Relaxed structures from a DFT study of interstitial H at the coincidence interface of RuAl(110) with Si-terminated 3C-SiC(111)

They can include metastable forms and reference structures, such as a clean host or a free molecule. Learned potentials proposed many of the starting structures, and made any amorphous part.

A slab (Al78C80HRu78Si80, net moment 11.2 μB), relaxed in r2SCAN with the first 66 atoms held:
317
Lattice="-8.9482 8.4365 0 -5.9655 -12.6547 0 0 0 33.66" pbc="T T F"
Si -3.815 -3.89 14.043
Si -0.074 -0.059 14.044
Si -10.504 2.497 14.022
Si -5.266 -9.76 14.102
Si -7.515 -7.658 14.121
Si -4.512 -6.818 14.068
Si -9.772 -5.571 14.098
Si -6.78 -4.674 14.054
Si -11.979 -3.455 14.092
Si -9.026 -2.583 14.074
Si -6.049 -1.75 14.074
Si -3.044 -0.958 14.117
Si -11.249 -0.465 14.066
Si -8.294 0.38 14.081
Si -5.274 1.254 14.079
Si -2.323 2.077 14.072
Si -7.533 3.328 14.097
Si -4.564 4.195 14.066
Si -9.776 5.386 14.07
Si -6.815 6.277 14.053
C -4.012 -8.504 14.644
C -8.513 -4.281 14.636
C -10.742 -2.168 14.622
C -6.299 4.602 14.642
C -7.003 -9.369 14.675
C -9.242 -7.257 14.709
C -3.278 -5.556 14.661
C -11.516 -5.171 14.701
C -5.529 -3.414 14.696
C -2.553 -2.675 14.686
C -7.768 -1.312 14.749
C -4.812 -0.457 14.726
C -10.011 0.809 14.672
C -7.011 1.589 14.706
C -4.04 2.533 14.726
C -9.258 3.713 14.658
C -8.579 6.693 14.696
C -6.235 -6.356 14.803
C -13.73 -3.068 14.751
C -1.851 0.372 14.762
Ru -6.372 -0.106 16.366
Ru -6.388 -4.475 16.504
Ru -9.369 -4.341 16.546
Ru -3.488 -0.151 16.487
Ru -0.463 -0.214 16.475
Ru -9.481 -8.559 16.567
Ru -6.478 -8.618 16.611
Ru -12.351 -4.352 16.628
Ru -3.326 -4.41 16.563
Ru -9.439 -0.077 16.608
Al -11.008 1.851 16.601
Al -7.975 -6.51 16.725
Al -10.937 -6.439 16.668
Al -4.968 -2.362 16.663
Al -13.923 -2.303 16.742
Al -2.024 -2.256 16.685
Al -10.909 -2.214 16.676
Al -7.884 -2.237 16.699
Ru -12.575 -0.149 16.739
Al -7.847 1.945 16.654
Al -4.851 2.02 16.721
Ru -6.439 4.141 16.685
Al -7.944 6.161 16.658
Al -7.885 -10.7 16.758
Al -4.991 -6.472 16.762
Ru -9.382 3.953 16.754
H -11.305 -0.447 4.997
Si -5.338 -9.701 6.509
Si -7.564 -7.612 6.519
Si -4.588 -6.77 6.516
Si -9.778 -5.511 6.52
Si -6.807 -4.667 6.52
Si -3.834 -3.813 6.506
Si -9.025 -2.554 6.521
Si -6.063 -1.706 6.513
Si -3.094 -0.866 6.515
Si -11.301 -0.425 6.483
Si -0.132 -0.043 6.514
Si -8.305 0.399 6.51
Si -5.322 1.242 6.515
Si -2.344 2.081 6.516
Si -10.543 2.507 6.506
Si -7.565 3.346 6.508
Si -4.574 4.192 6.519
Si -9.81 5.455 6.513
Si -6.839 6.286 6.515
Si -12.039 -3.39 6.851
C -7.062 -9.308 7.131
C -4.072 -8.469 7.124
C -9.297 -7.198 7.139
C -6.316 -6.36 7.139
C -3.332 -5.513 7.111
C -11.535 -5.095 7.1
C -8.545 -4.248 7.134
C -5.565 -3.403 7.125
C -13.781 -2.981 7.094
C -2.586 -2.558 7.128
C -10.78 -2.128 7.106
C -7.797 -1.292 7.135
C -4.82 -0.448 7.136
C -1.842 0.391 7.14
C -10.047 0.804 7.116
C -7.057 1.657 7.126
C -4.072 2.502 7.135
C -9.296 3.764 7.121
C -6.311 4.609 7.123
C -8.556 6.715 7.133
Si -7.055 -9.307 9.033
Si -4.073 -8.468 9.027
Si -9.287 -7.205 9.039
Si -6.307 -6.365 9.038
Si -3.326 -5.52 9.014
Si -8.535 -4.254 9.041
Si -5.557 -3.409 9.026
Si -2.583 -2.568 9.028
Si -7.787 -1.297 9.034
Si -4.814 -0.454 9.036
Si -1.84 0.384 9.039
Si -10.036 0.812 9.016
Si -7.051 1.653 9.026
Si -4.067 2.498 9.038
Si -9.293 3.756 9.021
Si -6.312 4.599 9.026
Si -8.556 6.704 9.037
Si -11.529 -5.1 9.066
Si -13.775 -2.983 9.062
Si -10.771 -2.137 9.063
C -6.555 -11.005 9.649
C -11.028 -6.789 9.646
C -5.056 -5.104 9.64
C -13.27 -4.682 9.648
C -2.078 -4.262 9.637
C -12.513 -1.731 9.648
C -9.523 -0.882 9.64
C -11.771 1.223 9.635
C -8.786 2.064 9.638
C -5.802 2.912 9.646
C -8.043 5.013 9.647
C -8.781 -8.895 9.661
C -5.801 -8.06 9.657
C -8.041 -5.947 9.662
C -10.274 -3.837 9.659
C -7.288 -2.992 9.652
C -4.313 -2.146 9.654
C -1.337 -1.307 9.659
C -6.544 -0.036 9.658
C -3.565 0.803 9.664
Si -5.049 -5.112 11.534
Si -2.075 -4.269 11.533
Si -9.524 -0.885 11.546
Si -11.764 1.212 11.534
Si -8.777 2.057 11.539
Si -5.798 2.916 11.546
Si -8.044 5.001 11.55
Si -6.544 -11.003 11.556
Si -8.778 -8.89 11.566
Si -5.79 -8.066 11.565
Si -11.029 -6.793 11.555
Si -8.032 -5.955 11.564
Si -13.264 -4.685 11.553
Si -10.27 -3.842 11.575
Si -7.284 -2.996 11.551
Si -4.31 -2.156 11.552
Si -12.502 -1.734 11.561
Si -1.335 -1.32 11.559
Si -6.543 -0.034 11.559
Si -3.561 0.801 11.565
C -3.81 -3.849 12.146
C -11.251 -0.473 12.145
C -10.515 2.471 12.134
C -5.283 -9.77 12.177
C -7.514 -7.635 12.196
C -4.548 -6.798 12.164
C -9.774 -5.544 12.182
C -6.776 -4.696 12.16
C -12.014 -3.437 12.173
C -9.008 -2.576 12.166
C -6.039 -1.73 12.176
C -3.068 -0.897 12.201
C -0.092 -0.046 12.161
C -8.276 0.367 12.167
C -5.286 1.23 12.178
C -2.311 2.06 12.176
C -7.528 3.307 12.169
C -4.55 4.178 12.153
C -9.775 5.423 12.16
C -6.809 6.278 12.155
Ru -6.447 -10.723 18.744
Al -7.957 -8.584 18.705
Ru -12.399 -6.478 18.741
Ru -3.459 -6.506 18.741
Ru -9.441 -6.445 18.728
Al -13.895 -4.378 18.742
Al -7.914 -4.36 18.678
Al -4.936 -4.379 18.679
Ru -9.408 -2.261 18.696
Ru -6.423 -2.258 18.671
Ru -12.41 -2.236 18.726
Ru -3.475 -2.239 18.698
Al -10.872 -0.157 18.744
Al -4.962 -0.154 18.696
Al -1.944 -0.174 18.728
Al -7.914 -0.147 18.704
Ru -3.437 1.927 18.742
Ru -9.437 1.999 18.668
Ru -6.419 1.953 18.695
Al -4.901 4.068 18.748
Ru -9.423 6.147 18.678
Al -5.021 -8.594 18.825
Ru -6.464 -6.478 18.766
Al -10.94 -4.346 18.76
Al -10.988 4.078 18.791
Al -7.886 4.072 18.831
Ru -9.41 -8.59 20.84
Al -10.912 -6.475 20.849
Ru -9.416 -4.358 20.834
Ru -6.44 -4.362 20.813
Ru -3.485 -4.37 20.842
Al -13.9 -2.261 20.849
Al -10.907 -2.254 20.83
Al -7.924 -2.254 20.816
Al -4.957 -2.256 20.826
Al -1.97 -2.267 20.822
Ru -3.46 -0.161 20.834
Ru -0.471 -0.167 20.834
Ru -9.411 -0.141 20.825
Ru -6.439 -0.149 20.814
Al -10.908 1.961 20.832
Al -7.936 1.963 20.815
Al -4.944 1.951 20.841
Ru -9.432 4.066 20.849
Al -7.931 6.165 20.834
Al -7.93 -10.717 20.86
Ru -6.474 -8.595 20.869
Al -7.95 -6.469 20.854
Al -4.954 -6.487 20.856
Ru -12.411 -4.373 20.852
Ru -12.401 -0.148 20.855
Ru -6.417 4.06 20.859
Al -10.908 -4.367 22.946
Al -7.927 -4.368 22.94
Al -4.962 -4.372 22.948
Ru -9.419 -2.258 22.947
Ru -6.443 -2.259 22.948
Ru -3.461 -2.265 22.949
Al -10.908 -0.15 22.942
Al -4.952 -0.153 22.939
Al -1.968 -0.156 22.944
Al -7.928 -0.149 22.936
Al -10.921 4.064 22.945
Al -7.93 4.066 22.945
Ru -6.439 -10.702 22.966
Al -7.943 -8.591 22.972
Al -4.953 -8.588 22.952
Ru -12.407 -6.478 22.959
Ru -9.425 -6.475 22.964
Ru -6.446 -6.48 22.961
Ru -3.456 -6.479 22.958
Al -13.902 -4.373 22.953
Ru -12.404 -2.261 22.955
Ru -9.421 1.958 22.951
Ru -6.441 1.957 22.951
Ru -3.46 1.953 22.961
Al -4.938 4.068 22.958
Ru -9.427 6.171 22.951
Ru -12.404 -4.369 25.044
Ru -9.421 -4.369 25.044
Ru -6.443 -4.37 25.046
Ru -3.458 -4.37 25.042
Ru -12.405 -0.151 25.044
Ru -9.422 -0.153 25.039
Ru -6.442 -0.154 25.041
Ru -3.461 -0.154 25.043
Ru -0.479 -0.153 25.046
Ru -9.423 4.066 25.043
Ru -6.442 4.067 25.046
Al -7.934 -10.698 25.065
Ru -9.427 -8.589 25.058
Ru -6.44 -8.59 25.054
Al -10.915 -6.479 25.065
Al -7.933 -6.48 25.066
Al -4.952 -6.479 25.06
Al -13.896 -2.262 25.063
Al -10.911 -2.261 25.056
Al -7.931 -2.261 25.055
Al -4.951 -2.263 25.054
Al -1.97 -2.262 25.055
Al -10.912 1.957 25.057
Al -7.931 1.956 25.056
Al -4.952 1.955 25.06
Al -7.934 6.176 25.059
Al -7.932 -8.588 27.139
Al -4.946 -8.589 27.133
Al -13.897 -4.369 27.127
Al -10.914 -4.371 27.128
Al -7.933 -4.372 27.132
Al -4.948 -4.371 27.128
Al -10.912 -0.153 27.125
Al -7.933 -0.154 27.126
Al -4.952 -0.152 27.127
Al -1.969 -0.151 27.13
Ru -9.423 1.958 27.149
Al -10.916 4.067 27.126
Al -7.934 4.067 27.128
Al -4.955 4.065 27.136
Ru -6.44 -10.696 27.158
Ru -12.409 -6.48 27.156
Ru -9.426 -6.48 27.16
Ru -6.439 -6.478 27.159
Ru -3.455 -6.481 27.151
Ru -12.403 -2.262 27.153
Ru -9.422 -2.263 27.152
Ru -6.441 -2.263 27.152
Ru -3.461 -2.261 27.151
Ru -6.444 1.953 27.153
Ru -3.46 1.956 27.158
Ru -9.426 6.177 27.151

A slab (Al78C80HRu78Si80, net moment 10.6 μB), relaxed in r2SCAN with the first 66 atoms held:
317
Lattice="-8.9482 8.4365 0 -5.9655 -12.6547 0 0 0 33.66" pbc="T T F"
Si -3.815 -3.89 14.043
Si -0.074 -0.059 14.044
Si -10.504 2.497 14.022
Si -5.266 -9.76 14.102
Si -7.515 -7.658 14.121
Si -4.512 -6.818 14.068
Si -9.772 -5.571 14.098
Si -6.78 -4.674 14.054
Si -11.979 -3.455 14.092
Si -9.026 -2.583 14.074
Si -6.049 -1.75 14.074
Si -3.044 -0.958 14.117
Si -11.249 -0.465 14.066
Si -8.294 0.38 14.081
Si -5.274 1.254 14.079
Si -2.323 2.077 14.072
Si -7.533 3.328 14.097
Si -4.564 4.195 14.066
Si -9.776 5.386 14.07
Si -6.815 6.277 14.053
C -4.012 -8.504 14.644
C -8.513 -4.281 14.636
C -10.742 -2.168 14.622
C -6.299 4.602 14.642
C -7.003 -9.369 14.675
C -9.242 -7.257 14.709
C -3.278 -5.556 14.661
C -11.516 -5.171 14.701
C -5.529 -3.414 14.696
C -2.553 -2.675 14.686
C -7.768 -1.312 14.749
C -4.812 -0.457 14.726
C -10.011 0.809 14.672
C -7.011 1.589 14.706
C -4.04 2.533 14.726
C -9.258 3.713 14.658
C -8.579 6.693 14.696
C -6.235 -6.356 14.803
C -13.73 -3.068 14.751
C -1.851 0.372 14.762
Ru -6.372 -0.106 16.366
Ru -6.388 -4.475 16.504
Ru -9.369 -4.341 16.546
Ru -3.488 -0.151 16.487
Ru -0.463 -0.214 16.475
Ru -9.481 -8.559 16.567
Ru -6.478 -8.618 16.611
Ru -12.351 -4.352 16.628
Ru -3.326 -4.41 16.563
Ru -9.439 -0.077 16.608
Al -11.008 1.851 16.601
Al -7.975 -6.51 16.725
Al -10.937 -6.439 16.668
Al -4.968 -2.362 16.663
Al -13.923 -2.303 16.742
Al -2.024 -2.256 16.685
Al -10.909 -2.214 16.676
Al -7.884 -2.237 16.699
Ru -12.575 -0.149 16.739
Al -7.847 1.945 16.654
Al -4.851 2.02 16.721
Ru -6.439 4.141 16.685
Al -7.944 6.161 16.658
Al -7.885 -10.7 16.758
Al -4.991 -6.472 16.762
Ru -9.382 3.953 16.754
Si -5.339 -9.701 6.505
Si -7.564 -7.611 6.519
Si -4.591 -6.765 6.51
Si -9.779 -5.51 6.52
Si -6.808 -4.667 6.521
Si -3.834 -3.812 6.505
Si -9.023 -2.555 6.514
Si -6.063 -1.706 6.511
Si -3.094 -0.865 6.515
Si -11.295 -0.419 6.507
Si -0.131 -0.042 6.513
Si -8.303 0.4 6.506
Si -5.321 1.243 6.515
Si -2.344 2.081 6.516
Si -10.543 2.509 6.501
Si -7.565 3.346 6.508
Si -4.574 4.193 6.519
Si -9.81 5.456 6.513
Si -6.838 6.286 6.514
Si -12.04 -3.395 6.851
C -7.062 -9.308 7.13
C -4.079 -8.464 7.121
C -9.297 -7.198 7.139
C -6.317 -6.359 7.139
C -3.332 -5.513 7.109
C -11.534 -5.098 7.105
C -8.546 -4.247 7.134
C -5.566 -3.402 7.125
C -13.781 -2.98 7.093
C -2.586 -2.558 7.128
C -10.78 -2.133 7.095
C -7.798 -1.291 7.132
C -4.82 -0.448 7.136
C -1.842 0.392 7.14
C -10.038 0.814 7.123
C -7.056 1.657 7.126
C -4.071 2.502 7.135
C -9.296 3.766 7.12
C -6.311 4.609 7.123
C -8.556 6.716 7.134
Si -7.054 -9.307 9.033
Si -4.072 -8.467 9.028
Si -9.287 -7.205 9.039
Si -6.307 -6.364 9.038
Si -3.326 -5.52 9.012
Si -8.535 -4.254 9.041
Si -5.557 -3.409 9.026
Si -2.583 -2.567 9.027
Si -7.787 -1.297 9.032
Si -4.815 -0.454 9.035
Si -1.84 0.384 9.039
Si -10.035 0.813 9.023
Si -7.051 1.653 9.026
Si -4.067 2.498 9.037
Si -9.293 3.757 9.021
Si -6.312 4.599 9.026
Si -8.555 6.705 9.037
Si -11.528 -5.102 9.066
Si -13.776 -2.983 9.06
Si -10.773 -2.138 9.063
C -6.555 -11.005 9.649
C -11.028 -6.79 9.648
C -5.056 -5.104 9.639
C -13.27 -4.681 9.648
C -2.078 -4.262 9.636
C -12.514 -1.73 9.646
C -9.524 -0.883 9.638
C -11.771 1.224 9.634
C -8.784 2.065 9.641
C -5.801 2.912 9.646
C -8.043 5.013 9.647
C -8.781 -8.895 9.661
C -5.801 -8.06 9.658
C -8.041 -5.947 9.662
C -10.274 -3.838 9.66
C -7.288 -2.992 9.652
C -4.313 -2.146 9.654
C -1.337 -1.307 9.659
C -6.545 -0.036 9.657
C -3.565 0.803 9.664
Si -5.049 -5.112 11.533
Si -2.075 -4.269 11.533
Si -9.524 -0.885 11.546
Si -11.764 1.212 11.535
Si -8.776 2.057 11.541
Si -5.797 2.916 11.546
Si -8.044 5.001 11.55
Si -6.544 -11.003 11.556
Si -8.778 -8.89 11.566
Si -5.79 -8.066 11.566
Si -11.029 -6.794 11.555
Si -8.032 -5.955 11.564
Si -13.264 -4.684 11.553
Si -10.27 -3.843 11.575
Si -7.284 -2.996 11.551
Si -4.31 -2.156 11.552
Si -12.502 -1.734 11.561
Si -1.335 -1.32 11.559
Si -6.543 -0.034 11.559
Si -3.561 0.801 11.565
C -3.81 -3.849 12.146
C -11.251 -0.473 12.144
C -10.515 2.471 12.134
C -5.283 -9.77 12.176
C -7.514 -7.635 12.196
C -4.548 -6.798 12.164
C -9.774 -5.544 12.182
C -6.776 -4.695 12.16
C -12.014 -3.436 12.172
C -9.008 -2.576 12.166
C -6.039 -1.73 12.176
C -3.068 -0.897 12.201
C -0.092 -0.046 12.161
C -8.276 0.367 12.167
C -5.286 1.23 12.178
C -2.311 2.06 12.175
C -7.527 3.307 12.17
C -4.55 4.177 12.154
C -9.775 5.423 12.16
C -6.809 6.278 12.155
Ru -6.447 -10.722 18.744
Al -7.958 -8.584 18.705
Ru -12.399 -6.478 18.741
Ru -3.459 -6.505 18.741
Ru -9.441 -6.445 18.728
Al -13.895 -4.378 18.741
Al -7.914 -4.359 18.677
Al -4.937 -4.379 18.678
Ru -9.408 -2.261 18.697
Ru -6.423 -2.258 18.671
Ru -12.409 -2.236 18.727
Ru -3.475 -2.239 18.699
Al -10.872 -0.156 18.744
Al -4.962 -0.154 18.695
Al -1.944 -0.173 18.727
Al -7.914 -0.146 18.702
Ru -3.437 1.927 18.742
Ru -9.437 1.999 18.668
Ru -6.419 1.953 18.695
Al -4.901 4.069 18.748
Ru -9.423 6.147 18.678
Al -5.022 -8.594 18.824
Ru -6.464 -6.477 18.765
Al -10.94 -4.346 18.76
Al -10.988 4.078 18.791
Al -7.886 4.072 18.831
Ru -9.41 -8.59 20.84
Al -10.911 -6.474 20.85
Ru -9.415 -4.357 20.834
Ru -6.44 -4.361 20.812
Ru -3.487 -4.369 20.841
Al -13.9 -2.26 20.849
Al -10.905 -2.253 20.835
Al -7.923 -2.253 20.818
Al -4.959 -2.255 20.831
Al -1.97 -2.267 20.822
Ru -3.46 -0.161 20.834
Ru -0.471 -0.166 20.833
Ru -9.41 -0.14 20.823
Ru -6.44 -0.149 20.812
Al -10.907 1.962 20.831
Al -7.936 1.964 20.814
Al -4.944 1.952 20.841
Ru -9.432 4.066 20.848
Al -7.931 6.165 20.834
Al -7.929 -10.716 20.86
Ru -6.474 -8.595 20.868
Al -7.95 -6.468 20.854
Al -4.955 -6.486 20.855
Ru -12.411 -4.372 20.852
Ru -12.401 -0.147 20.853
Ru -6.416 4.06 20.859
Al -4.954 -8.587 22.947
Al -13.904 -4.373 22.95
Al -10.905 -4.366 22.945
Al -7.927 -4.367 22.942
Al -4.965 -4.37 22.946
Al -4.955 -0.152 22.936
Al -1.966 -0.154 22.941
Al -10.906 -0.15 22.938
Al -7.928 -0.146 22.936
Ru -9.421 1.961 22.949
Al -10.92 4.066 22.941
Al -7.931 4.068 22.943
Ru -6.438 -10.701 22.967
Al -7.942 -8.59 22.971
Ru -12.407 -6.477 22.96
Ru -9.425 -6.475 22.965
Ru -6.446 -6.479 22.962
Ru -3.456 -6.478 22.957
Ru -12.404 -2.261 22.957
Ru -9.413 -2.257 22.956
Ru -6.449 -2.257 22.957
Ru -3.461 -2.262 22.95
Ru -6.441 1.96 22.95
Ru -3.46 1.955 22.961
Al -4.938 4.069 22.956
Ru -9.428 6.172 22.953
Ru -12.404 -4.37 25.036
Ru -9.419 -4.37 25.048
Ru -6.443 -4.37 25.049
Ru -3.458 -4.369 25.034
Ru -3.459 -0.151 25.033
Ru -0.478 -0.152 25.045
Ru -12.406 -0.15 25.034
Ru -9.423 -0.149 25.037
Ru -6.442 -0.149 25.04
Ru -9.426 4.068 25.041
Ru -6.443 4.068 25.042
Al -7.933 -10.697 25.067
Ru -9.427 -8.589 25.056
Ru -6.438 -8.59 25.052
Al -10.915 -6.478 25.066
Al -7.932 -6.482 25.068
Al -4.95 -6.479 25.058
Al -13.894 -2.263 25.07
Al -10.905 -2.263 25.055
Al -7.931 -2.259 25.09
Al -4.957 -2.262 25.053
Al -1.971 -2.259 25.062
Al -10.914 1.959 25.055
Al -7.932 1.959 25.055
Al -4.952 1.957 25.061
Al -7.935 6.177 25.061
Al -7.928 -8.589 27.137
Al -4.936 -8.604 27.132
Ru -3.456 -6.482 27.148
Al -13.89 -4.359 27.127
Al -10.919 -4.388 27.121
Al -7.929 -4.399 27.117
Al -4.944 -4.381 27.119
Ru -12.375 -2.262 27.145
Ru -3.488 -2.254 27.144
Al -1.975 -0.157 27.127
Al -10.914 -0.143 27.114
Al -7.938 -0.145 27.112
Al -4.948 -0.135 27.118
Ru -9.429 1.966 27.146
Al -10.924 4.083 27.126
Al -7.938 4.068 27.125
Al -4.958 4.061 27.136
Ru -6.442 -10.7 27.158
Ru -12.412 -6.484 27.154
Ru -9.427 -6.49 27.162
Ru -6.429 -6.489 27.158
Ru -9.441 -2.265 27.21
Ru -6.421 -2.259 27.209
Ru -6.45 1.957 27.152
Ru -3.456 1.96 27.157
Ru -9.423 6.182 27.151
H -7.93 -2.64 28.108
